Relaxed point defects in AgMgInSe3 (Cm)

Each is one defect in a periodic cell, named by the atoms that it adds and removes. Nearby atoms may have rearranged, and its site needn't be the most stable one. Unless it was free, the lattice is the bulk crystal's, which may come from another functional.

Mg in place of one Se atom (Ag8In8Mg9Se23, charge -2), loosely relaxed in r2SCAN+rVV10:
48
Lattice="2.5963 8.4606 -5.456 2.5963 -8.4606 -5.456 -11.5097 0 -5.411" pbc="T T T"
Se -6.871 -2.207 -14.76
Se -6.868 2.211 -14.757
Mg -2.458 0.002 -14.344
Mg -7.282 0 -13.689
Se -3.241 -2.111 -13.168
Se -3.235 2.108 -13.154
In -5.627 -1.838 -11.865
In -5.637 1.843 -11.875
Se -6.284 -4.371 -11.199
Se 0.785 -2.092 -11.248
Se 0.784 2.097 -11.248
Se -6.277 4.374 -11.198
Ag -7.82 -0.007 -11.001
Ag -8.908 -4.115 -10.853
Ag -1.87 -2.131 -10.883
Ag -1.869 2.117 -10.86
Ag -8.899 4.123 -10.853
Se -3.191 -0.01 -9.975
Se -2.559 -4.278 -9.463
Se -9.451 -1.907 -9.536
Se -9.449 1.914 -9.539
Se -2.551 4.278 -9.461
Mg -5.513 0 -9.181
Mg 2.099 -2.182 -8.992
Mg 2.1 2.185 -8.993
Mg -5.068 -4.299 -8.931
Mg -5.058 4.294 -8.932
In -1.152 0.012 -8.149
Se 1.366 -4.334 -7.784
Se 1.371 4.339 -7.784
Se -5.707 -2.102 -7.708
Se -5.704 2.101 -7.709
Se 1.745 0 -7.568
In -1.213 -4.224 -7.287
In -8.26 -2.115 -7.271
In -8.258 2.122 -7.274
In -1.207 4.232 -7.284
Se -1.698 -2.026 -6.003
Se -1.698 2.035 -5.999
Se -8.837 0.004 -5.798
Ag -4.276 -2.095 -5.419
Ag -11.495 0.002 -5.423
Ag -4.276 2.096 -5.416
Se -5.148 0 -4.004
Mg -0.493 -2.062 -3.732
Mg -0.491 2.068 -3.729
Se -1.234 0.003 -2.344
In -3.791 0.003 -1.849

Mg in place of one Se atom (Ag8In8Mg9Se23, charge -4), loosely relaxed in r2SCAN+rVV10:
48
Lattice="2.5963 8.4606 -5.456 2.5963 -8.4606 -5.456 -11.5097 0 -5.411" pbc="T T T"
Se -6.923 -2.247 -14.814
Mg -3.897 -0.004 -12.283
In -6.324 -1.509 -12.207
In -6.328 1.503 -12.234
Se -6.227 -4.179 -11.305
Se 0.789 -2.071 -11.272
Se 0.787 2.075 -11.272
Se -6.227 4.166 -11.305
Ag -1.901 -1.969 -10.862
Ag -1.902 1.974 -10.87
Ag -8.829 -4.137 -10.847
Ag -8.236 0.003 -10.75
Ag -8.827 4.15 -10.832
Ag 5.047 -0.003 -10.633
Se -3.396 0.004 -9.784
Se -2.525 -4.155 -9.481
Se -2.526 4.155 -9.479
Se -9.525 -6.207 -9.378
Mg -5.925 -0.004 -9.354
Mg -5.061 -4.223 -9.037
Mg 2.149 -2.054 -9.008
Mg 2.146 2.059 -9.007
Mg -5.064 4.222 -9.035
In -1.067 0.001 -8.057
Se -5.377 -6.469 -7.949
Se -5.363 6.471 -7.948
Se 1.345 -4.234 -7.789
Se 1.348 4.239 -7.78
Se -5.808 -2.127 -7.738
Se -5.813 2.122 -7.743
Se 1.71 0.001 -7.557
In -1.206 -4.215 -7.277
In -8.367 -2.193 -7.255
In -8.372 2.178 -7.255
In -1.205 4.219 -7.277
Se -1.74 -2.055 -5.968
Se -1.74 2.057 -5.97
Se -8.914 -0.007 -5.864
Ag -4.353 -2.279 -5.534
Ag -4.352 2.29 -5.55
Se -4.731 0.009 -4.207
Se 1.858 -2.029 -4.053
Se 1.857 2.029 -4.056
Mg -7.22 0.003 -3.901
Mg -0.624 -2.113 -3.651
Mg -0.626 2.113 -3.653
Se -1.172 0.001 -2.251
In -3.731 0.002 -1.857

Mg in place of one Se atom (Ag8In8Mg9Se23, charge +1, atomic moments summing to 0.5 μB), loosely relaxed in r2SCAN+rVV10:
48
Lattice="2.5963 8.4606 -5.456 2.5963 -8.4606 -5.456 -11.5097 0 -5.411" pbc="T T T"
Ag -6.262 -0.001 -16.218
In -5.591 -2.101 -12.9
In -5.591 2.102 -12.898
Se -6.344 0 -11.495
Se -6.173 -4.187 -11.345
Se -6.172 4.189 -11.346
Ag -8.801 -4.201 -11.016
Ag -8.8 4.201 -11.024
Ag -1.788 -2.25 -10.836
Ag -1.793 2.25 -10.836
Se -2.485 -0.001 -9.594
Se -2.45 -4.498 -9.531
Se -2.449 4.497 -9.531
Mg -4.988 -0.002 -9.357
Mg -4.923 -4.253 -9.053
Mg -4.923 4.259 -9.053
Mg 2.042 -2.093 -9.04
Mg 2.043 2.089 -9.045
Se -5.716 2.043 -7.862
Se -5.601 -6.355 -7.761
Se 1.291 -4.208 -7.811
Se -5.709 -2.039 -7.85
Se 1.279 0 -7.769
Se 1.29 4.203 -7.815
Se -5.601 6.359 -7.759
In -8.33 -2.211 -7.456
In -8.337 2.214 -7.458
In -1.282 -0.002 -7.322
In -1.25 -4.205 -7.249
In -1.25 4.203 -7.249
Mg -5.987 0.01 -6.279
Se -1.775 -6.381 -5.87
Se -2.069 -2.077 -5.872
Se -8.646 0.003 -5.91
Se -2.069 2.072 -5.872
Se -1.773 6.378 -5.87
Ag 2.557 0.003 -5.463
Ag -4.637 -1.365 -4.334
Ag -4.63 1.364 -4.329
Se 1.944 -6.272 -4.151
Se 1.841 -2.159 -4.172
Se 1.836 2.164 -4.174
Se 1.941 6.269 -4.153
Mg -0.661 -2.122 -3.654
Mg -0.664 2.116 -3.651
Mg -7.32 0.002 -3.515
Se -1.071 -0.004 -2.284
In -3.686 -0.003 -2.016

Mg in place of one Se atom (Ag8In8Mg9Se23, charge +3, atomic moments summing to 0.7 μB), relaxed in r2SCAN+rVV10:
48
Lattice="2.5963 8.4606 -5.456 2.5963 -8.4606 -5.456 -11.5097 0 -5.411" pbc="T T T"
Ag -6.336 -0.009 -15.604
In -5.505 -2.205 -12.888
In -5.508 2.195 -12.882
In 0.047 0.002 -12.32
Se -6.236 -0.008 -11.607
Se -6.083 -4.184 -11.249
Se -6.094 4.171 -11.244
Ag -8.639 -4.01 -10.901
Ag -1.69 -1.82 -10.865
Ag -8.736 -0.02 -10.853
Ag -1.677 1.827 -10.87
Ag -8.654 3.971 -10.888
Se -9.502 -6.107 -9.551
Se -9.505 6.089 -9.553
Se -2.521 -3.964 -9.521
Se -2.518 3.958 -9.514
Se -9.477 -2.038 -9.403
Se -9.484 2 -9.398
Mg -5.264 -0.012 -9.336
Se -2.651 0.006 -9.13
Mg 2.159 -2.137 -8.997
Mg 2.157 2.171 -8.995
Mg -4.955 -4.175 -8.909
Mg -4.955 4.159 -8.908
Se 1.586 0.015 -7.776
Se -5.546 -6.368 -7.746
Se -5.669 -1.989 -7.675
Se -5.668 1.97 -7.68
Se -5.542 6.356 -7.748
Se 1.376 -4.143 -7.632
Se 1.381 4.179 -7.632
In -1.205 -4.171 -7.375
In -1.199 4.182 -7.371
In -8.26 -2.105 -7.167
In -0.863 0.004 -7.249
In -8.256 2.089 -7.168
Mg -4.004 -0.011 -6.645
Se -1.638 -6.181 -5.799
Se -1.826 -2.03 -5.82
Se -9.057 -0.008 -5.815
Se -1.806 2.045 -5.814
Se -1.65 6.188 -5.793
Ag -4.518 -2.309 -5.172
Ag -4.473 2.328 -5.212
Se -5.046 0.016 -4.066
Mg -0.368 -2.583 -3.79
Mg -0.355 2.628 -3.788
Mg -7.609 -0.005 -3.725

Mg in place of one Se atom (Ag8In8Mg9Se23, charge -3, atomic moments summing to 0.5 μB), loosely relaxed in r2SCAN+rVV10:
48
Lattice="2.5963 8.4606 -5.456 2.5963 -8.4606 -5.456 -11.5097 0 -5.411" pbc="T T T"
Mg -2.417 0.002 -14.401
Mg -7.193 -0.002 -13.669
In -5.492 -1.612 -11.892
In -5.503 1.627 -11.903
Se -6.241 -4.207 -11.26
Se -6.238 4.218 -11.26
Se 0.774 -2.09 -11.244
Se 0.776 2.092 -11.242
Ag -1.886 -2.081 -10.884
Ag -1.882 2.069 -10.879
Ag -8.85 -4.089 -10.844
Ag -7.848 0 -10.848
Ag -8.844 4.09 -10.841
Se -3.352 -0.005 -10.038
Se -2.539 -4.227 -9.455
Se -9.529 -1.952 -9.474
Se -9.528 1.956 -9.473
Se -2.534 4.224 -9.458
Se -9.507 -6.26 -9.408
Se -9.507 6.261 -9.411
Mg -5.676 0.002 -9.077
Mg -5.066 -4.231 -8.98
Mg 2.115 -2.158 -8.995
Mg 2.115 2.158 -8.992
Mg -5.06 4.233 -8.981
In -1.17 0.004 -8.235
Se -5.712 -6.325 -7.775
Se 1.351 -4.297 -7.767
Se 1.354 4.299 -7.765
Se -5.712 6.327 -7.781
Se -5.731 -2.13 -7.627
Se -5.732 2.135 -7.629
Se 1.801 -0.001 -7.549
In -1.22 -4.211 -7.265
In -1.218 4.215 -7.266
In -8.304 -2.165 -7.227
In -8.304 2.175 -7.226
Se -1.699 -2.016 -5.992
Se -1.699 2.021 -5.993
Se -8.858 0.004 -5.803
Ag -4.262 -2.13 -5.387
Ag -4.262 2.133 -5.389
Se -5.1 0.002 -4.02
Mg -0.541 -2.101 -3.7
Mg -0.541 2.104 -3.701
Se -1.264 0.002 -2.373
In -3.798 0.001 -1.838
Ag -0.018 -0.001 -0.039

Mg in place of one Ag atom (Ag7In8Mg9Se24, charge +1), relaxed in r2SCAN+rVV10:
48
Lattice="2.5963 8.4606 -5.456 2.5963 -8.4606 -5.456 -11.5097 0 -5.411" pbc="T T T"
Mg -6.306 -0.002 -16.298
In -5.612 -2.094 -12.763
In -5.613 2.091 -12.766
Se -6.265 -4.208 -11.332
Se -6.271 -0.001 -11.312
Se -6.268 4.205 -11.334
Ag -8.887 -4.235 -10.903
Ag -1.82 -2.114 -10.915
Ag -8.896 0.001 -10.888
Ag -1.826 2.115 -10.92
Se 4.539 -2.073 -9.557
Se 4.538 2.071 -9.559
Se -2.539 -4.222 -9.528
Se -2.542 0.001 -9.538
Se -2.541 4.221 -9.529
Mg 2.019 -2.114 -9.062
Mg 2.018 2.105 -9.063
Mg -5.014 -4.209 -9.039
Mg -5.015 -0.002 -9.028
Mg -5.017 4.203 -9.041
Se -5.68 -6.346 -7.79
Se 1.357 -4.234 -7.799
Se -5.712 -2.108 -7.751
Se 1.357 -0.004 -7.793
Se 1.354 4.227 -7.803
Se -5.679 6.339 -7.786
Se -5.708 2.103 -7.748
In -1.202 -4.218 -7.367
In -8.259 -2.153 -7.358
In -1.204 -0.004 -7.375
In -8.255 2.15 -7.355
In -1.205 4.208 -7.367
Se -1.796 -6.335 -5.89
Se -1.805 -2.107 -5.892
Se -8.911 -0.002 -5.866
Se -1.8 2.099 -5.89
Se -1.794 6.327 -5.89
Ag -4.421 -2.128 -5.451
Ag 2.618 4.238 -5.499
Ag -4.414 2.128 -5.449
Se 1.911 -2.126 -4.103
Se -5.098 0 -4.066
Se 1.916 2.128 -4.101
Mg -0.569 -2.128 -3.622
Mg -7.582 -0.006 -3.584
Mg -0.562 2.122 -3.619
Se -1.209 -0.003 -2.267
In -3.824 -0.003 -1.87

In in place of one Se atom (Ag8In9Mg8Se23, charge +1), relaxed in r2SCAN+rVV10:
48
Lattice="2.5963 8.4606 -5.456 2.5963 -8.4606 -5.456 -11.5097 0 -5.411" pbc="T T T"
Mg -3.229 -0.013 -14.618
Se -3.099 2.055 -13.152
Se -3.105 -2.074 -13.145
In -5.684 -2.157 -12.689
In -5.679 2.145 -12.694
Se -6.284 -0.004 -11.277
Se -6.217 -4.286 -11.248
Se -6.21 4.27 -11.246
Ag -1.686 -2.176 -10.846
Ag -8.929 -0.005 -10.816
Ag -1.694 2.181 -10.845
Ag 5.022 -0.005 -10.6
Se -9.524 -2.205 -9.556
Se -9.524 2.199 -9.563
Se -2.48 0.001 -9.537
Se -9.575 -6.227 -9.418
Se -2.542 -4.243 -9.408
Se -2.547 4.247 -9.407
Se -9.576 6.219 -9.417
Mg 2.014 -2.075 -9.126
Mg -4.948 -0.005 -9.074
Mg 2.016 2.08 -9.118
Mg -5.034 -4.281 -8.955
Mg -5.037 4.26 -8.945
Se 1.359 -4.209 -7.868
Se 1.36 4.217 -7.867
Se 1.399 0.001 -7.767
Se -5.68 -2.081 -7.72
Se -5.681 2.06 -7.704
In -8.27 -2.146 -7.358
In -1.147 0.003 -7.377
In -8.275 2.132 -7.363
In -1.136 -4.276 -7.241
In -1.135 4.286 -7.243
Se -9.178 -0.007 -6.107
Se -1.734 -6.45 -5.969
Se -1.731 6.463 -5.978
Se -1.708 -2.079 -5.828
Se -1.711 2.088 -5.832
Ag 2.661 -4.274 -5.624
Ag -4.257 -2.464 -5.584
Ag -4.265 2.439 -5.56
Ag 2.668 4.27 -5.626
In -5.595 -0.028 -4.608
Mg -0.458 -2.064 -3.512
Mg -0.459 2.075 -3.518
In -3.674 0.017 -2.384
Se -1.062 0.007 -2.184

In in place of one Se atom (Ag8In9Mg8Se23, charge +3), relaxed in r2SCAN+rVV10:
48
Lattice="2.5963 8.4606 -5.456 2.5963 -8.4606 -5.456 -11.5097 0 -5.411" pbc="T T T"
In -5.574 -2.49 -13.072
In -5.58 2.417 -12.996
Se -6.23 -4.304 -11.346
Se -6.227 4.301 -11.335
Ag -1.818 1.925 -10.851
Ag -1.805 -1.941 -10.842
In -5.522 0.065 -10.241
Se -2.514 -4.141 -9.597
Se 4.483 -1.992 -9.614
Se 4.498 2.017 -9.588
Se -2.506 4.136 -9.608
Se -2.722 -0.006 -9.303
Mg 1.981 -2.16 -9.156
Mg 1.99 2.154 -9.156
Mg -4.954 -4.225 -9.055
Mg -4.941 4.247 -9.053
Se -5.719 -1.964 -8.011
Se -5.708 2 -7.976
Se 1.33 -4.24 -7.845
Se 1.54 -0.002 -7.842
Se 1.336 4.232 -7.839
Se -5.645 -6.355 -7.75
Se -5.65 6.366 -7.74
In -1.217 -4.263 -7.408
In -8.266 -2.06 -7.399
In -0.946 -0.001 -7.396
In -8.262 2.046 -7.391
In -1.211 4.262 -7.417
Mg -4.178 0.007 -7.086
Se -1.839 -6.408 -5.996
Se -1.828 -2.091 -5.983
Se -1.822 2.092 -5.985
Se -1.836 6.405 -6.002
Se -8.886 -0.007 -5.918
Ag 2.651 -4.405 -5.602
Ag 2.652 4.411 -5.586
Ag -4.476 -2.265 -5.543
Ag -4.458 2.254 -5.508
Ag 2.113 -0.005 -5.25
Se -5.144 -0.009 -4.273
Se 1.966 -2.284 -4.177
Se 1.979 2.277 -4.175
Mg -0.546 -2.159 -3.696
Mg -7.641 0.004 -3.666
Mg -0.537 2.154 -3.701
Se -1.212 0 -2.503
In -3.745 0.002 -2.063
Ag 0.017 0.024 -0.227

In in place of one Se atom (Ag8In9Mg8Se23, charge +5), loosely relaxed in r2SCAN+rVV10:
48
Lattice="2.5963 8.4606 -5.456 2.5963 -8.4606 -5.456 -11.5097 0 -5.411" pbc="T T T"
Ag -6.129 -0.051 -16.07
In -5.579 -2.005 -12.824
In -5.649 2.178 -12.781
In 0.24 0.148 -12.45
Se -6.355 -4.065 -11.376
Se -6.294 0.055 -11.362
Se -6.291 4.368 -11.345
Ag -1.672 -1.861 -11.053
Ag -1.601 2.044 -11.052
Ag -8.831 -0.021 -10.817
Ag -8.871 -4.106 -10.748
Se -2.641 -4.041 -9.836
Se -2.604 4.125 -9.676
Se -2.48 0.104 -9.536
Mg -5.126 -8.318 -9.16
Mg -5.056 -4.16 -9.113
Mg -4.98 0.13 -9.119
Mg 1.911 -2.016 -8.983
Mg -5.043 4.286 -8.987
Mg 2.025 1.955 -8.929
Se 1.316 4.3 -7.901
Se -5.711 -6.242 -7.77
Se -5.777 2.165 -7.788
Se -5.67 6.478 -7.842
Se -5.392 -2.01 -7.743
In -1.511 -3.985 -7.625
Se 1.166 -4.036 -7.58
Se 1.299 -0.013 -7.614
In -1.373 4.268 -7.486
In -8.295 2.31 -7.386
In -7.835 -2.05 -7.275
In -1.27 0.048 -7.298
In 3.006 6.201 -6.89
Se -8.881 0.074 -6.01
Se -1.601 -6.084 -5.87
Se -1.9 -2.065 -5.851
Se -1.906 2.214 -5.908
Se -1.649 6.365 -5.908
Ag -4.512 2.192 -5.484
Ag 2.554 3.876 -5.483
Ag -4.506 -2.071 -5.213
Mg -0.084 -3.497 -4.758
Se 1.844 6.247 -4.163
Se 1.896 -6.3 -4.112
Se -5.2 0.13 -4.038
Se 1.731 1.978 -4.016
Mg -0.651 2.652 -3.752
Se 1.761 -1.945 -3.735

In in place of one Se atom (Ag8In9Mg8Se23, charge -1), relaxed in r2SCAN+rVV10:
48
Lattice="2.5963 8.4606 -5.456 2.5963 -8.4606 -5.456 -11.5097 0 -5.411" pbc="T T T"
Ag -6.32 0 -16.284
In -5.828 -1.849 -12.776
In -5.82 1.84 -12.767
Se -6.108 -4.231 -11.408
Se -6.102 4.225 -11.404
Ag -8.675 -4.302 -11.175
Ag -8.668 4.301 -11.177
Ag -1.885 2.068 -11.057
Ag -1.891 -2.056 -11.05
In -6.573 -0.008 -10.752
Se -2.523 -4.136 -9.525
Se -9.492 -2.343 -9.51
Se -2.513 0.008 -9.489
Se -9.489 2.34 -9.513
Se -2.522 4.14 -9.521
Mg 2.119 -2.078 -9.167
Mg 2.124 2.083 -9.165
Mg -5.028 -4.312 -9.086
Mg -5.026 4.311 -9.081
Mg -4.848 -0.004 -8.48
Se -5.773 -6.393 -7.862
Se 1.348 -4.182 -7.91
Se 1.349 4.187 -7.909
Se -5.777 6.392 -7.859
Se 1.524 0.002 -7.749
Se -5.57 -2.265 -7.629
Se -5.573 2.258 -7.635
In -1.184 -4.233 -7.375
In -1.054 0.003 -7.402
In -1.181 4.237 -7.372
In -8.145 -2.128 -7.308
In -8.146 2.121 -7.308
Se -1.808 -6.374 -5.945
Se -1.698 -2.094 -5.902
Se -8.839 -0.003 -5.941
Se -1.695 2.099 -5.898
Se -1.812 6.379 -5.946
Ag -4.291 -2.19 -5.317
Ag -4.289 2.2 -5.33
Ag 2.076 -0.002 -5.01
Se 1.965 -6.233 -4.233
Se 1.959 6.231 -4.242
Se -5.081 0.007 -4.123
Mg -0.472 -2.14 -3.618
Mg -7.591 -0.002 -3.63
Mg -0.468 2.145 -3.614
Se -1.159 0.002 -2.392
In -3.727 0.002 -1.972

In in place of one Se atom (Ag8In9Mg8Se23, charge -3), relaxed in r2SCAN+rVV10:
48
Lattice="2.5963 8.4606 -5.456 2.5963 -8.4606 -5.456 -11.5097 0 -5.411" pbc="T T T"
Se -6.972 -1.965 -14.867
Se -6.98 1.974 -14.874
Se -3.098 -2.033 -13.164
Se -3.152 2.103 -13.091
In -5.653 -2.146 -12.675
In -5.71 2.149 -12.662
Se -6.3 -4.324 -11.273
Se 0.84 2.055 -11.285
Se -6.319 4.335 -11.271
Se 0.826 -2.141 -11.237
Se -6.269 -0.003 -11.231
Ag -1.788 -2.172 -10.86
Ag -8.889 0 -10.896
Ag -8.936 -4.345 -10.766
Ag -1.748 2.193 -10.822
Se -2.514 0.004 -9.497
Se -2.505 -4.241 -9.413
Se -2.476 4.276 -9.411
Mg -4.991 -4.407 -9.071
Mg -4.959 4.433 -9.096
Mg 2.055 -2.13 -9.014
Mg -4.976 -0.002 -8.974
Mg 2.035 2.093 -9.043
Mg -4.923 -8.385 -8.947
Se -5.751 2.26 -8.026
Se -5.716 -2.24 -7.948
Se 1.483 -4.299 -7.778
Se 1.304 -0.013 -7.77
Se 1.463 4.243 -7.78
In -8.252 -2.102 -7.363
In -8.286 2.096 -7.375
In -1.07 -4.357 -7.275
In -1.268 -0.031 -7.267
In -1.087 4.272 -7.238
Se -1.71 -2.225 -5.867
Se -8.774 -0.01 -5.862
Se -1.802 2.141 -5.85
Ag -4.431 2.45 -5.757
Ag -4.33 -2.334 -5.662
Ag -11.375 0.005 -5.632
Ag 2.549 4.358 -5.359
In -5.141 0.05 -4.857
Se 1.895 -2.123 -4.121
Se 1.869 2.124 -4.148
Mg -0.572 -2.032 -3.531
Mg -0.586 1.98 -3.546
Se -1.424 -0.024 -2.282
In -4.25 -0.09 -2.243

In in place of one Se atom (Ag8In9Mg8Se23, charge +2, atomic moments summing to 0.6 μB), relaxed in r2SCAN+rVV10:
48
Lattice="2.5963 8.4606 -5.456 2.5963 -8.4606 -5.456 -11.5097 0 -5.411" pbc="T T T"
Se -6.895 -2.058 -14.828
Se -6.894 2.079 -14.825
In -5.614 -2.127 -12.607
In -5.61 2.13 -12.606
Se -6.208 -4.367 -11.339
Se -6.215 4.365 -11.334
Ag -8.828 -4.441 -11.019
Ag -8.838 4.453 -11.008
Ag -1.808 -1.967 -10.911
Ag -1.808 1.967 -10.913
In -5.413 0.004 -10.382
Se -2.551 -4.146 -9.62
Se -2.554 4.143 -9.619
Se -2.729 0 -9.373
Mg 2.103 -2.169 -9.179
Mg 2.102 2.168 -9.176
Mg -5.012 -4.285 -9.051
Mg -5.013 4.286 -9.046
Se -5.743 -1.961 -8.085
Se -5.739 1.96 -8.081
Se 1.348 -4.241 -7.859
Se 1.519 -0.002 -7.908
Se 1.347 4.24 -7.855
Se -5.653 -6.392 -7.771
Se -5.654 6.395 -7.768
In -1.204 -4.272 -7.458
In -1.204 4.27 -7.458
In -8.296 -2.065 -7.434
In -0.959 -0.002 -7.423
In -8.292 2.061 -7.436
Mg -4.22 -0.001 -7.162
Se -1.794 -6.395 -5.995
Se -1.844 -2.092 -6.016
Se -8.93 -0.001 -5.969
Se -1.839 2.089 -6.016
Se -1.795 6.394 -5.996
Ag -4.507 -2.27 -5.587
Ag -4.497 2.262 -5.578
Ag 2.534 -8.446 -5.492
Ag 2.06 0.001 -5.3
Se -5.129 -0.004 -4.303
Se 1.945 -2.284 -4.23
Se 1.947 2.286 -4.23
Mg -0.555 -2.132 -3.709
Mg -7.653 0 -3.706
Mg -0.553 2.13 -3.708
Se -1.184 -0.001 -2.424
In -3.741 -0.001 -2.072

In in place of one Se atom (Ag8In9Mg8Se23, charge -2, atomic moments summing to 0.5 μB), relaxed in r2SCAN+rVV10:
48
Lattice="2.5963 8.4606 -5.456 2.5963 -8.4606 -5.456 -11.5097 0 -5.411" pbc="T T T"
Ag -6.319 -0.004 -16.271
In -5.685 -1.79 -12.81
In -5.694 1.788 -12.818
Se -6.097 -4.16 -11.415
Se -6.094 4.155 -11.415
Ag -8.666 -4.19 -11.124
Ag -1.868 2.07 -11.052
Ag -8.662 4.194 -11.12
Ag -1.876 -2.062 -11.045
In -6.675 0.001 -10.914
Se -2.631 0.006 -9.58
Se -2.492 -4.147 -9.511
Se -2.489 4.148 -9.51
Mg -5.004 -4.231 -9.108
Mg 2.194 -2.074 -9.104
Mg 2.194 2.078 -9.101
Mg -5.001 4.224 -9.108
Mg -4.997 -0.006 -8.703
Se -5.667 -6.35 -7.912
Se 1.339 -4.171 -7.873
Se 1.343 4.177 -7.871
Se -5.661 6.344 -7.913
Se 1.592 0.001 -7.683
Se -5.624 -2.22 -7.633
In -1.04 0.001 -7.56
Se -5.628 2.211 -7.639
In -1.19 -4.21 -7.329
In -8.204 -2.152 -7.282
In -8.207 2.149 -7.284
In -1.187 4.214 -7.328
Se -1.783 -6.361 -5.878
Se -1.714 -2.055 -5.919
Se -8.841 -0.002 -5.916
Se -1.711 2.059 -5.92
Se -1.786 6.363 -5.878
Ag -4.299 2.189 -5.361
Ag -4.302 -2.177 -5.348
Ag 2.135 0.001 -5.016
Se 2.016 -6.209 -4.254
Se 2.018 6.207 -4.245
Se -5.044 0.008 -4.095
Se 1.903 -2.333 -4.021
Se 1.899 2.335 -4.022
Mg -0.566 -2.135 -3.602
Mg -7.548 -0.002 -3.646
Mg -0.569 2.139 -3.6
Se -1.208 0.001 -2.354
In -3.761 0 -1.903

In in place of one Ag atom (Ag7In9Mg8Se24, charge +2), loosely relaxed in r2SCAN+rVV10:
48
Lattice="2.5963 8.4606 -5.456 2.5963 -8.4606 -5.456 -11.5097 0 -5.411" pbc="T T T"
In -6.325 -0.003 -16.274
In -5.567 -2.088 -12.729
In -5.567 2.084 -12.731
Se -6.262 -4.196 -11.325
Se -6.283 -0.001 -11.32
Se -6.262 4.192 -11.328
Ag -8.872 -4.164 -10.936
Ag -1.823 -2.111 -10.913
Ag -1.827 2.114 -10.917
Ag -8.874 4.163 -10.942
Se -9.551 -6.328 -9.523
Se -2.538 -4.218 -9.534
Se -2.546 0.001 -9.548
Se -2.541 4.217 -9.535
Se -9.551 6.322 -9.521
Mg 1.981 -2.106 -9.069
Mg 1.982 2.099 -9.07
Mg -5.003 -4.188 -9.029
Mg -5.014 -0.001 -9.026
Mg -5.006 4.184 -9.03
Mg -4.962 8.457 -9.009
Se -5.661 -6.337 -7.798
Se 1.353 -4.225 -7.799
Se 1.365 -0.003 -7.793
Se 1.351 4.219 -7.803
Se -5.661 6.332 -7.794
Se -5.714 -2.096 -7.737
Se -5.711 2.093 -7.734
In -1.212 -4.201 -7.373
In -8.252 -2.191 -7.371
In -1.207 -0.005 -7.39
In -8.249 2.188 -7.367
In -1.213 4.191 -7.374
Se -1.801 -6.322 -5.894
Se -1.806 -2.097 -5.893
Se -8.918 -0.003 -5.856
Se -1.802 2.088 -5.892
Se -1.799 6.313 -5.894
Ag 2.608 0.001 -5.479
Ag -4.412 -2.142 -5.448
Ag -4.406 2.143 -5.446
Se 1.901 -2.111 -4.096
Se -5.087 0 -4.086
Se 1.905 2.111 -4.093
Mg -0.575 -2.159 -3.634
Mg -0.57 2.154 -3.632
Se -1.233 -0.003 -2.26
In -3.896 -0.004 -1.849

In in place of one Mg atom (Ag8In9Mg7Se24, charge -1), relaxed in r2SCAN+rVV10:
48
Lattice="2.5963 8.4606 -5.456 2.5963 -8.4606 -5.456 -11.5097 0 -5.411" pbc="T T T"
Ag -5.967 -0.005 -16.138
In -5.782 -2.201 -12.755
In -5.774 2.19 -12.759
Se -6.401 -4.309 -11.279
Se -6.298 -0.003 -11.342
Se -6.394 4.3 -11.286
Ag -1.872 -2.087 -10.969
Ag -1.869 2.092 -10.981
Se -2.624 -4.165 -9.502
Se 4.41 -2.064 -9.523
Se -2.574 0.004 -9.516
Se 4.408 2.055 -9.521
Se -2.628 4.159 -9.499
Mg 1.933 -2.088 -9.09
Mg -5.064 -0.002 -9.079
Mg 1.932 2.09 -9.087
Mg -5.122 -4.237 -9.023
Mg -5.126 4.234 -9.022
Se 1.356 -4.263 -7.862
Se 1.356 4.268 -7.862
Se -5.761 -2.098 -7.809
Se 1.243 0 -7.783
Se -5.76 2.094 -7.807
Se -5.858 -6.278 -7.739
Se -5.866 6.264 -7.726
In -1.181 -4.278 -7.399
In -1.181 4.281 -7.399
In -8.309 -2.069 -7.296
In -1.316 0.001 -7.302
In -8.307 2.064 -7.289
Se -1.825 -6.399 -5.958
Se -1.828 6.401 -5.959
Se -1.791 -2.205 -5.923
Se -1.783 2.207 -5.92
Se -8.607 -0.005 -5.715
Ag 2.462 -4.293 -5.461
Ag -4.51 -2.333 -5.53
Ag 2.603 0.004 -5.512
Ag -4.501 2.326 -5.531
Ag 2.471 4.284 -5.464
Se -4.141 -0.003 -4.435
Se 1.927 -2.112 -4.099
Se 1.928 2.112 -4.092
Mg -0.554 -2.048 -3.636
Mg -0.552 2.052 -3.632
In -6.846 -0.013 -3.236
Se -0.971 0 -2.154
In -3.57 0.001 -1.954
